Relaxed structures from a DFT study of Ge on Ga's site next to N on O's site in Ga2O3 (C2/m); on the Ga site with 4 O at 1.84 to 1.87 Å and the O site with 4 Ga at 1.87 to 2.07 Å

They can include metastable forms, forms that only their symmetry keeps from distorting, and reference structures, such as a clean host or a free molecule. Many lattices were held, and may come from another functional. Learned potentials proposed many of the starting structures, and made any amorphous part.

A supercell with the defect (67 Ga, 1 Ge, 1 N and 101 O atoms), relaxed in r2SCAN:
170
Lattice="-3.3507 -4.5598 -11.2842 -1.3888 -12.1593 5.641 -10.8679 6.0797 -5.6454" pbc="T T T"
Ga -13.521 1.519 -15.262
O -13.041 -4.564 -13.479
O -13.048 -1.519 -13.489
O -13.054 1.519 -13.489
Ga -10.174 -3.035 -12.952
Ga -10.179 0.006 -12.947
O -9.185 -1.514 -12.653
O -9.191 -4.561 -12.647
Ga -13.412 -6.077 -12.318
Ga -13.399 -3.036 -12.332
Ga -13.403 0.004 -12.328
O -11.511 -6.077 -11.607
O -5.392 -4.563 -11.641
O -11.512 -3.038 -11.645
O -11.513 -0.003 -11.642
O -13.563 -7.585 -10.912
O -7.443 -6.084 -10.93
O -13.563 -4.57 -10.915
O -7.446 -3.041 -10.927
O -13.57 -1.524 -10.926
Ga -11.676 -7.611 -10.251
Ga -11.674 -4.543 -10.251
Ga -11.685 -10.643 -10.242
Ga -5.552 -6.084 -10.246
Ga -5.561 -3.045 -10.242
Ga -11.68 -1.507 -10.244
Ga -11.677 1.533 -10.241
O -9.779 -7.595 -9.91
O -3.647 -6.082 -9.91
O -9.777 -4.562 -9.909
O -9.772 -1.52 -9.913
O -9.765 1.519 -9.915
Ga -8.782 -9.118 -9.632
Ga -8.774 -6.08 -9.628
Ga -8.78 -3.04 -9.624
Ga -8.775 -0.001 -9.62
O -12.043 -12.155 -9.079
O -12.03 -9.114 -9.086
O -5.908 -7.607 -9.083
O -5.921 -4.567 -9.083
O -12.027 -3.038 -9.088
O -5.91 -1.522 -9.08
O -12.03 0.006 -9.08
O -12.019 3.061 -9.101
O -12.002 -6.076 -9.01
O -8.313 -12.155 -7.852
O -8.336 -9.105 -7.85
O -8.308 -6.079 -7.851
O -8.335 -3.054 -7.843
O -8.308 -0.006 -7.845
Ga -5.44 -10.646 -7.311
Ga -11.582 -9.121 -7.312
Ga -5.429 -7.608 -7.31
Ge -11.623 -6.077 -7.26
Ga -5.439 -4.568 -7.314
Ga -11.583 -3.033 -7.313
Ga -5.427 -1.517 -7.303
Ga -11.561 0.001 -7.304
Ga -11.567 3.045 -7.325
O -10.599 -7.542 -7.06
O -10.599 -4.613 -7.058
O -4.447 -12.166 -7.016
O -10.572 -10.627 -7.019
O -4.437 -9.13 -7.016
O -4.442 -6.085 -7.014
O -4.454 -3.05 -7.016
O -10.57 -1.529 -7.016
O -10.569 1.524 -7.016
O -10.569 4.561 -7.007
Ga -8.664 -13.678 -6.692
Ga -8.666 -10.637 -6.694
Ga -8.644 -7.591 -6.688
Ga -8.645 -4.569 -6.682
Ga -2.546 -3.037 -6.68
Ga -8.661 -1.524 -6.686
Ga -8.661 1.517 -6.684
O -6.778 -13.681 -6.011
O -6.782 -10.633 -6.01
O -12.902 -9.146 -6.014
O -6.77 -7.597 -6.008
N -12.904 -6.077 -6.013
O -6.771 -4.566 -6.002
O -6.774 -1.526 -6
O -6.773 1.514 -6
O -8.832 -12.157 -5.29
O -8.838 -9.106 -5.301
O -8.833 -6.08 -5.3
O -2.702 -4.569 -5.282
O -8.835 -3.052 -5.293
O -2.728 -1.558 -5.289
O -8.83 -0.005 -5.285
O -8.829 3.038 -5.283
Ga -6.949 -12.163 -4.605
Ga -6.948 -9.119 -4.602
Ga -13.057 -7.56 -4.642
Ga -6.936 -6.079 -4.601
Ga -6.942 -3.039 -4.598
Ga -6.94 -0.001 -4.596
Ga -6.944 3.041 -4.599
O -5.046 -15.21 -4.286
O -5.045 -12.157 -4.291
O -5.045 -9.109 -4.293
O -11.135 -7.604 -4.265
O -5.036 -6.078 -4.272
O -11.135 -4.551 -4.261
O -5.045 -3.044 -4.261
O -11.155 -1.518 -4.268
O -5.039 -0.002 -4.264
O -11.159 1.517 -4.269
Ga -4.064 -13.685 -3.992
Ga -4.06 -10.632 -3.991
Ga -10.157 -9.123 -3.972
Ga -4.043 -7.598 -3.977
Ga -10.157 -6.078 -3.969
Ga -4.038 -4.558 -3.982
Ga -10.155 -3.033 -3.964
Ga -4.039 -1.523 -3.981
Ga -10.161 0 -3.973
Ga -10.167 3.039 -3.98
O -7.302 -10.639 -3.444
O -7.309 -7.596 -3.448
O -7.311 -4.561 -3.444
O -7.31 -1.522 -3.433
O -7.303 1.52 -3.439
O -3.593 -13.703 -2.229
O -3.59 -10.612 -2.229
O -9.686 -9.124 -2.198
O -3.575 -7.598 -2.205
O -9.683 -6.08 -2.197
O -3.572 -4.56 -2.205
O -9.682 -3.031 -2.188
O -3.582 -1.525 -2.203
O -3.585 1.521 -2.204
Ga -6.822 -10.644 -1.667
Ga -6.839 -7.596 -1.671
Ga -6.833 -4.56 -1.671
Ga -6.835 -1.52 -1.658
O -5.816 -12.158 -1.378
O -5.846 -9.112 -1.381
O -5.839 -6.079 -1.378
O -11.955 -4.559 -1.367
O -5.842 -3.041 -1.366
Ga -3.887 -12.157 -1.062
Ga -3.924 -0.003 -1.053
Ga -3.937 -9.121 -1.039
Ga -10.056 -7.601 -1.045
Ga -3.927 -6.082 -1.047
Ga -10.053 -4.561 -1.044
Ga -3.926 -3.043 -1.047
O -2.034 -9.089 -0.369
O -8.168 -7.596 -0.356
O -2.033 -6.076 -0.358
O -8.165 -4.557 -0.358
O -2.033 -3.042 -0.365
O -4.118 -10.6 0.351
O -4.096 -7.589 0.354
O -10.221 -6.074 0.361
O -4.093 -4.558 0.354
Ga -2.19 -10.674 1.003
Ga -2.2 -7.608 1.04
Ga -2.198 -4.565 1.037
O -6.435 -9.115 1.378
O -6.427 -6.077 1.367
Ga -5.43 -10.636 1.657
Ga -5.431 -7.599 1.656
O -2.584 -12.156 2.225
O -2.544 -9.136 2.183
O -2.559 -6.083 2.199
Ga -2.09 -12.159 3.979
Ga -2.091 -9.128 3.958
